Relaxed structures from a DFT study of randomly placed Mo atoms on Si sites in MoSi2 (I4/mmm); 3.2 per 100 lattice sites, or 5% of the Si sites

They can include metastable forms, forms that only their symmetry keeps from distorting, and reference structures, such as a clean host or a free molecule. Many lattices were held, and may come from another functional. Learned potentials proposed many of the starting structures, and made any amorphous part.

A periodic cell (69 Mo and 120 Si atoms), relaxed in PBEsol with the lattice free:
189
Lattice="-11.2271 4.7967 3.9235 6.4196 9.5653 7.8925 1.5777 7.985 -11.8336" pbc="T T T"
Si 0 9.559 -10.532
Si 1.605 7.986 -9.178
Si -4.82 11.167 -9.163
Si -1.618 11.165 -9.204
Mo -0.003 6.377 -7.891
Mo -3.207 9.575 -7.868
Mo 0.005 9.574 -7.905
Mo 3.193 9.602 -7.885
Mo -9.61 12.792 -7.884
Mo -6.422 12.801 -7.863
Si -1.607 7.951 -6.605
Si 1.591 7.981 -6.593
Si -8.019 11.179 -6.575
Si -4.874 11.214 -6.615
Si -1.572 11.205 -6.631
Si 1.597 11.199 -6.591
Si 1.532 14.325 -6.577
Si -3.212 6.373 -5.273
Si -0.009 6.374 -5.262
Si -6.414 9.569 -5.26
Si -0.028 9.567 -5.275
Si 3.183 9.605 -5.254
Mo -3.22 9.685 -5.254
Si -3.234 12.769 -5.267
Si 3.259 12.861 -5.291
Si -6.436 12.793 -5.244
Si -0.022 12.773 -5.248
Si -0.04 15.94 -5.244
Si -6.413 15.962 -5.227
Si 3.042 15.959 -5.211
Si 6.598 15.955 -5.17
Mo -1.591 4.776 -3.962
Mo -4.81 7.993 -3.964
Mo -1.626 7.966 -3.957
Mo 1.568 7.984 -3.971
Mo -8.023 11.183 -3.955
Mo 1.567 11.192 -3.964
Mo 4.783 11.185 -3.962
Mo -4.845 11.191 -3.928
Mo -1.617 11.182 -3.933
Mo -1.633 14.343 -3.95
Mo -4.828 14.354 -3.944
Mo 1.554 14.358 -3.931
Mo 4.809 14.385 -3.906
Mo -1.581 17.493 -3.913
Mo -4.795 17.591 -3.925
Mo 1.577 17.563 -3.942
Si -0.012 6.365 -2.667
Si -9.632 9.574 -2.674
Si -0.016 9.592 -2.661
Si 3.174 9.595 -2.683
Si 3.182 12.779 -2.665
Si -6.435 16.019 -2.656
Si 0.006 3.193 -2.642
Si -3.261 6.314 -2.635
Si -6.438 9.584 -2.644
Si -3.225 9.566 -2.623
Si -6.461 12.808 -2.65
Si -3.233 12.795 -2.63
Si -0.012 12.783 -2.638
Si -0.007 15.927 -2.63
Si 3.198 15.947 -2.638
Si 6.419 15.946 -2.619
Si -3.225 15.958 -2.637
Si -3.115 19.087 -2.579
Si -0.028 19.074 -2.578
Si 3.216 19.096 -2.627
Si 1.539 8.02 -1.356
Mo -5.064 4.562 -1.334
Si -1.622 4.782 -1.318
Si 1.586 4.802 -1.325
Si -8.022 7.99 -1.325
Si -4.814 7.964 -1.318
Si -1.633 7.97 -1.322
Si -8.041 11.179 -1.329
Si -4.837 11.185 -1.31
Si -1.637 11.188 -1.311
Si 1.577 11.175 -1.314
Si 4.758 11.2 -1.346
Si 1.593 14.349 -1.301
Si 4.805 14.34 -1.305
Si -4.838 14.392 -1.32
Si -1.621 14.358 -1.303
Si -1.6 17.511 -1.275
Si 1.6 17.534 -1.289
Si 4.817 17.533 -1.308
Si -4.878 17.637 -1.337
Si -1.56 20.74 -1.254
Mo 3.137 6.451 -0.108
Mo 3.179 9.559 -0.059
Mo -6.444 12.776 -0.05
Mo -3.188 3.182 0.003
Mo 0.012 3.191 -0.001
Mo -6.422 6.405 0.005
Mo -3.221 6.371 -0.021
Mo -0.012 6.383 -0.015
Mo -9.633 9.582 -0.038
Mo -6.432 9.573 -0.013
Mo -3.233 9.574 -0.033
Mo -0.069 9.589 -0.043
Mo -3.234 12.774 -0.009
Mo -0.022 12.754 -0.014
Mo 3.189 12.759 -0.014
Mo -0.001 15.944 -0.003
Mo 3.21 15.931 -0.013
Mo -3.213 15.964 -0.016
Mo -3.165 19.136 0.041
Mo -0.006 19.123 0.02
Si 1.455 8.023 1.236
Si -8.047 11.19 1.246
Si -4.839 14.386 1.239
Si -4.793 4.787 1.304
Si -1.607 4.777 1.286
Si 1.641 4.806 1.305
Si -8.04 8.013 1.289
Si -4.82 7.982 1.287
Si -1.641 7.976 1.272
Si 1.643 11.088 1.318
Si 4.713 11.126 1.292
Si -4.836 11.18 1.262
Si -1.646 11.184 1.272
Si 1.598 14.334 1.283
Si 4.805 14.331 1.291
Si -1.624 14.367 1.279
Si -1.598 17.533 1.307
Si 1.604 17.515 1.292
Si -4.821 17.561 1.273
Si -8.007 4.806 1.353
Si -6.458 12.815 2.541
Si 0.017 3.207 2.64
Si -9.608 6.408 2.647
Si -6.411 6.395 2.64
Si -3.219 6.383 2.63
Si -0.06 6.368 2.607
Mo 3.302 9.067 2.642
Si -6.438 9.565 2.613
Si -3.223 9.56 2.6
Si -0.083 9.627 2.604
Si 3.192 12.716 2.627
Si -3.207 12.784 2.64
Si -0.011 12.752 2.593
Si 6.421 12.762 2.634
Si -0.007 15.944 2.616
Si -3.22 15.975 2.593
Si -3.211 19.136 2.641
Si 3.18 6.511 2.735
Mo -4.866 14.431 3.785
Mo -4.804 4.799 3.917
Mo -1.615 4.781 3.929
Mo 1.592 4.821 3.932
Mo -8.022 7.976 3.921
Mo -4.809 7.975 3.93
Mo -1.656 7.969 3.92
Mo 1.327 8.003 3.937
Mo -4.797 11.118 3.866
Mo 1.572 11.142 3.926
Mo -1.654 11.169 3.937
Mo 1.583 14.344 3.904
Mo -1.61 14.369 3.904
Mo -4.815 17.527 3.933
Mo -1.59 17.544 3.934
Mo 4.819 11.178 3.967
Si -0.091 12.664 5.131
Si -9.608 6.408 5.25
Si -6.4 6.418 5.25
Si -3.219 6.387 5.243
Mo 3.272 6.931 5.216
Si -3.193 9.536 5.232
Si 3.211 9.564 5.189
Si -6.221 12.699 5.185
Si 3.221 12.772 5.221
Si -3.175 15.928 5.219
Si 0.005 15.977 5.209
Si -0.076 9.597 5.266
Mo -6.605 9.817 5.264
Mo -3.544 12.978 5.382
Si -4.852 8.016 6.567
Si -4.662 11.028 6.592
Si 4.832 11.148 6.59
Si -1.662 11.177 6.584
Si 1.619 11.168 6.57
Si -1.538 14.331 6.595
Si -4.867 14.581 6.619
Mo 3.237 9.558 7.862
Mo -6.029 12.76 7.9
Mo -3.165 15.989 7.9
Mo -3.056 12.744 7.993
Mo -0.011 12.684 8.008
Si -4.684 14.39 9.233

A periodic cell (69 Mo and 120 Si atoms), relaxed in PBEsol with the lattice free:
189
Lattice="-11.2169 4.7911 3.9697 6.3979 9.578 7.9107 -1.5914 7.9586 -11.8449" pbc="T T T"
Mo -1.619 7.986 -11.8
Si -1.609 7.982 -9.172
Si -7.965 11.187 -9.165
Si -1.59 11.164 -9.179
Mo -3.209 9.577 -7.875
Mo -0.003 9.573 -7.876
Mo -0.018 12.76 -7.86
Mo -6.347 9.633 -7.808
Mo -9.616 12.75 -7.814
Si -4.786 7.981 -6.558
Si -1.609 7.982 -6.583
Si -1.601 11.176 -6.572
Si 1.59 14.352 -6.551
Si -11.233 11.194 -6.505
Si -7.994 11.206 -6.526
Si -4.757 11.221 -6.547
Si -11.222 14.35 -6.547
Si -3.206 6.38 -5.251
Si -0.011 6.389 -5.28
Si -9.609 9.579 -5.209
Si -6.394 9.583 -5.213
Si -3.205 9.585 -5.226
Si -0.011 9.58 -5.238
Si -9.603 12.781 -5.207
Si -6.395 12.79 -5.218
Si -3.184 12.802 -5.223
Si -0.014 12.77 -5.223
Si 0.012 15.932 -5.233
Si -9.65 15.978 -5.165
Si 3.184 15.965 -5.204
Si -6.305 15.914 -5.062
Mo -1.601 4.788 -3.967
Mo -7.996 7.97 -3.955
Mo -4.796 7.974 -3.94
Mo -1.596 7.972 -3.944
Mo -11.221 11.174 -3.897
Mo -8.003 11.174 -3.92
Mo -4.796 11.19 -3.922
Mo -1.604 11.167 -3.93
Mo 1.588 11.153 -3.91
Mo -8.01 14.354 -3.881
Mo -4.795 14.373 -3.913
Mo -1.6 14.358 -3.929
Mo 1.59 14.361 -3.897
Mo -8.061 17.529 -3.782
Mo -4.927 17.628 -3.749
Si -9.599 9.562 -2.65
Si 0.001 3.201 -2.64
Mo 0.188 6.238 -2.646
Si -6.407 6.35 -2.643
Si -3.187 6.388 -2.647
Si -6.401 9.571 -2.642
Si -3.2 9.571 -2.64
Si -0.013 9.56 -2.622
Si -9.605 12.77 -2.623
Si -6.405 12.771 -2.622
Si -3.192 12.776 -2.622
Si -0.015 12.772 -2.623
Si 3.181 12.754 -2.604
Si -9.637 15.944 -2.568
Si -0.003 15.949 -2.611
Si -3.143 16.01 -2.634
Si 3.189 15.955 -2.6
Si -6.44 15.959 -2.532
Si -6.532 19.14 -2.502
Si -4.782 4.79 -1.334
Si -1.609 4.797 -1.299
Si -7.972 7.924 -1.331
Si -1.576 7.95 -1.319
Si -11.212 7.959 -1.316
Si -4.809 7.962 -1.314
Si 1.625 8.012 -1.266
Si -7.987 11.165 -1.315
Si -4.806 11.172 -1.297
Si -1.603 11.173 -1.292
Si 1.591 11.169 -1.284
Si -8.005 14.375 -1.269
Si -4.794 14.373 -1.273
Si -1.609 14.386 -1.285
Si 1.593 14.356 -1.271
Si 1.585 17.539 -1.272
Mo -1.498 17.83 -1.31
Si -8.045 17.538 -1.206
Si -4.804 17.549 -1.221
Si -4.911 20.703 -1.1
Mo -9.572 9.536 -0.051
Mo -3.16 3.206 -0.001
Mo 0.007 3.176 0.013
Mo -9.615 6.435 -0.012
Mo -6.395 6.356 -0.029
Mo -3.196 6.365 -0.019
Mo 0.035 6.372 -0.013
Mo -6.432 9.557 -0.007
Mo -3.198 9.569 -0.028
Mo 0.01 9.58 0.007
Mo 3.211 9.571 0.002
Mo -9.615 12.779 0.009
Mo -6.428 12.768 0.007
Mo -3.207 12.768 0.025
Mo -0.004 12.768 0.018
Mo 3.196 12.76 0.02
Mo -3.201 15.961 0.02
Mo 0.002 15.955 0.038
Mo 3.193 15.959 0.032
Mo -6.417 15.952 0.065
Mo -6.438 19.154 0.094
Mo -3.232 19.154 0.129
Si -4.826 7.941 1.241
Si -1.594 1.611 1.322
Si -4.795 4.806 1.294
Si -1.564 4.782 1.299
Si 1.632 4.796 1.327
Si -7.992 7.908 1.289
Si -1.591 7.969 1.274
Si 1.638 7.959 1.32
Si -8.029 11.175 1.316
Si -4.811 11.153 1.265
Si -1.598 11.163 1.301
Si 1.601 11.164 1.307
Si -8.016 14.369 1.332
Si -4.812 14.355 1.318
Si -1.6 14.361 1.325
Si 1.602 14.353 1.322
Si 4.797 14.355 1.31
Si -1.613 17.54 1.342
Si -4.819 17.549 1.367
Si -6.492 6.253 2.574
Si -3.152 6.334 2.593
Si -6.482 9.52 2.619
Si -3.187 9.53 2.558
Si 0.025 9.546 2.63
Si -6.438 12.765 2.625
Si 3.191 12.751 2.644
Si -3.168 3.233 2.666
Si -9.564 6.334 2.651
Si 0.028 6.383 2.66
Si -9.547 9.501 2.717
Si 3.215 9.57 2.655
Si -3.181 12.775 2.663
Si -0.004 12.753 2.654
Si 0.002 15.949 2.675
Si -6.428 15.965 2.677
Si -3.205 15.95 2.671
Si -6.424 19.148 2.706
Mo -4.766 7.878 3.758
Mo -4.893 11.107 3.814
Mo -8.065 7.954 3.931
Mo -1.609 7.971 3.895
Mo 1.65 7.963 3.94
Mo -1.581 11.153 3.919
Mo 1.613 11.158 3.941
Mo -4.825 14.372 3.946
Mo 1.613 14.353 3.947
Mo -4.774 4.811 3.98
Mo -1.589 4.797 3.954
Mo -7.977 11.167 3.976
Mo 4.809 11.183 3.95
Mo -1.603 14.351 3.974
Mo -4.82 17.544 3.976
Si 0.117 9.542 5.209
Si -3.436 9.617 5.184
Si 3.21 12.77 5.247
Si -6.399 6.423 5.268
Si -3.142 6.42 5.26
Si -0.052 6.459 5.291
Mo -6.16 9.194 5.3
Si 3.216 9.58 5.266
Mo -3.426 12.496 5.297
Si -6.405 12.779 5.273
Si 0.001 12.757 5.264
Si -3.202 15.932 5.268
Si -6.416 15.959 5.273
Mo -1.758 8.431 6.524
Si -7.934 11.093 6.606
Si -5.059 11.051 6.637
Si -1.589 11.118 6.601
Si 1.653 11.177 6.569
Si 4.813 11.179 6.609
Si -1.667 14.262 6.591
Si -4.817 14.394 6.604
Mo -3.448 12.583 7.828
Mo 0.118 9.636 7.936
Mo 3.222 9.587 7.909
Mo 0.126 12.768 7.865
Mo -6.423 12.808 7.977
Si 1.726 11.245 9.172
Si -1.667 11.26 9.239
Mo -1.862 13.921 9.156
Si -4.785 14.386 9.247

A periodic cell (69 Mo and 120 Si atoms), relaxed in PBEsol with the lattice free:
189
Lattice="-4.7732 -4.8104 11.8359 -9.5903 9.616 -0.0199 -6.3902 -9.5964 -7.8912" pbc="T T T"
Si -11.122 -4.877 -6.681
Si -7.977 -8.013 -6.598
Si -14.357 -1.628 -6.594
Si -9.581 -6.427 -5.268
Si -6.374 -6.412 -5.266
Mo -12.534 -3.329 -5.281
Si -9.706 -3.183 -5.291
Si -15.962 0 -5.278
Si -12.796 0.009 -5.263
Mo -7.97 -8.033 -3.973
Mo -4.777 -4.799 -3.965
Mo -8.047 -4.746 -4.024
Mo -8.019 -1.664 -3.982
Mo -14.362 -1.585 -3.971
Mo -14.374 1.618 -3.966
Mo -11.167 1.614 -3.969
Mo -7.976 -11.185 -3.947
Mo -11.165 -7.988 -3.947
Mo -11.126 -4.866 -3.87
Mo -11.17 -1.536 -3.925
Si -15.98 -3.182 -2.671
Si -15.958 0.024 -2.665
Si -12.786 0.039 -2.654
Si -12.792 3.208 -2.66
Si -9.608 3.226 -2.656
Si -9.582 -9.613 -2.648
Si -12.776 -6.425 -2.629
Si -9.508 -6.447 -2.611
Mo -6.598 -6.225 -2.627
Si -12.789 -3.185 -2.647
Si -9.597 -3.198 -2.627
Si -6.365 -3.218 -2.627
Si -3.189 -3.189 -2.648
Si -9.529 0.032 -2.634
Mo -6.617 -0.015 -2.639
Si -7.963 -8.054 -1.274
Si -11.169 -8.023 -1.302
Si -14.375 -4.805 -1.332
Si -11.179 -4.813 -1.289
Si -4.757 -4.808 -1.285
Si -17.569 -1.593 -1.329
Si -14.373 -1.583 -1.336
Si -11.176 -1.58 -1.309
Si -4.793 -1.581 -1.304
Si -1.597 -1.597 -1.306
Si -11.182 1.623 -1.32
Si -4.8 1.566 -1.303
Si -14.415 1.658 -1.34
Si -8.009 1.681 -1.262
Si -11.188 4.826 -1.324
Si -7.997 4.818 -1.319
Si -8.046 -4.738 -1.208
Si -8.007 -1.668 -1.246
Mo -12.737 -9.611 0.015
Mo -9.562 -9.603 -0.002
Mo -15.959 -6.386 0.006
Mo -12.774 -6.413 -0.008
Mo -9.591 -6.409 0.022
Mo -6.395 -6.395 0.018
Mo -15.952 -3.191 -0.014
Mo -12.762 -3.197 -0.039
Mo -9.59 -3.195 0.008
Mo -6.379 -3.207 0.025
Mo -3.201 -3.192 -0.006
Mo -15.971 0.01 -0.022
Mo -12.786 0.018 -0.041
Mo -9.59 0.009 0.009
Mo -6.399 0.003 -0.003
Mo -3.175 -0.006 0.007
Mo -12.771 3.227 -0.028
Mo -9.581 3.225 -0.027
Mo -6.394 3.211 0.007
Mo -3.178 3.178 0.001
Mo -9.605 6.423 -0.026
Si -14.319 -4.864 1.239
Si -14.343 -1.523 1.233
Si -11.164 -11.212 1.298
Si -14.345 -8.011 1.326
Si -11.166 -8.011 1.299
Si -7.984 -8.003 1.313
Si -17.578 -4.78 1.273
Si -11.184 -4.808 1.303
Si -7.981 -4.802 1.333
Si -4.787 -4.792 1.309
Si -17.567 -1.602 1.276
Si -11.196 -1.578 1.283
Si -7.983 -1.593 1.319
Si -4.789 -1.602 1.305
Si -1.586 -1.599 1.298
Si -14.379 1.628 1.272
Si -11.187 1.625 1.256
Si -7.988 1.615 1.303
Si -4.789 1.593 1.298
Si -11.192 4.836 1.276
Si -8.009 4.845 1.276
Si -12.75 -9.611 2.641
Si -9.569 -9.612 2.639
Si -15.974 -6.38 2.609
Si -12.749 -6.417 2.639
Si -9.579 -6.399 2.649
Si -19.156 -3.182 2.607
Mo -15.781 -3.201 2.609
Si -12.809 -3.195 2.607
Si -9.586 -3.198 2.643
Si -3.195 -3.188 2.644
Si -15.987 0.01 2.611
Si -12.785 0.037 2.588
Si -9.592 0.016 2.632
Si -6.384 0.002 2.649
Si -3.201 -0.022 2.636
Si -12.802 3.25 2.595
Si -9.589 3.235 2.592
Si -6.399 3.244 2.632
Si -9.577 6.426 2.621
Si -6.389 -6.394 2.654
Si -6.386 -3.196 2.653
Mo -11.231 1.68 3.79
Mo -14.354 -7.984 3.929
Mo -11.162 -8.005 3.934
Mo -7.988 -8.008 3.944
Mo -20.738 -4.796 3.925
Mo -17.559 -4.761 3.916
Mo -11.196 -4.795 3.95
Mo -4.786 -4.799 3.945
Mo -17.565 -1.594 3.926
Mo -11.214 -1.619 3.881
Mo -7.95 -1.634 3.913
Mo -4.782 -1.6 3.947
Mo -14.358 -1.545 3.948
Mo -14.398 1.617 3.904
Mo -7.959 1.628 3.905
Mo -11.183 4.847 3.903
Mo -7.997 4.806 3.942
Mo -11.159 -11.207 3.953
Mo -14.347 -4.836 3.963
Mo -7.993 -4.803 3.952
Si -12.764 -9.606 5.22
Si -9.572 -9.596 5.236
Si -12.751 -6.433 5.243
Si -9.573 -6.4 5.238
Si -6.378 -6.4 5.24
Si -15.979 -6.343 5.207
Si -19.158 -3.196 5.226
Si -15.967 -3.177 5.249
Si -12.756 -3.18 5.249
Si -9.568 -3.162 5.246
Si -6.379 -3.205 5.248
Si -3.184 -3.2 5.241
Si -15.971 0.042 5.231
Si -6.413 -0.011 5.247
Si -12.743 0.061 5.198
Si -12.747 3.195 5.212
Si -9.616 3.194 5.196
Mo -9.672 0.071 5.302
Mo -11.033 1.464 6.49
Si -11.163 -8.009 6.551
Si -7.955 -7.995 6.582
Si -14.364 -4.786 6.569
Si -11.159 -4.803 6.571
Si -7.971 -4.808 6.585
Si -4.779 -4.807 6.58
Si -17.555 -1.585 6.568
Si -14.381 -1.551 6.562
Si -11.16 -1.56 6.614
Si -7.974 -1.591 6.61
Si -4.782 -1.608 6.585
Si -14.342 1.631 6.561
Si -8.003 1.575 6.613
Si -11.19 4.781 6.557
Mo -12.776 -3.13 7.843
Mo -9.571 -6.422 7.879
Mo -6.381 -6.408 7.882
Mo -9.567 -3.242 7.909
Mo -6.375 -3.21 7.888
Mo -3.194 -3.198 7.876
Mo -15.971 0.011 7.867
Mo -12.798 -0.005 7.913
Mo -12.8 3.243 7.891
Mo -9.499 -0.075 8.023
Si -7.975 -4.817 9.197
Si -4.769 -4.817 9.181
Si -7.937 -1.65 9.22
Si -11.149 -1.629 9.233
Si -14.366 1.616 9.17
Si -11.175 1.602 9.162
Si -6.353 -3.232 10.531
Si -9.561 -0.012 10.535
Si -12.773 3.216 10.51
Mo -11.173 1.611 11.802
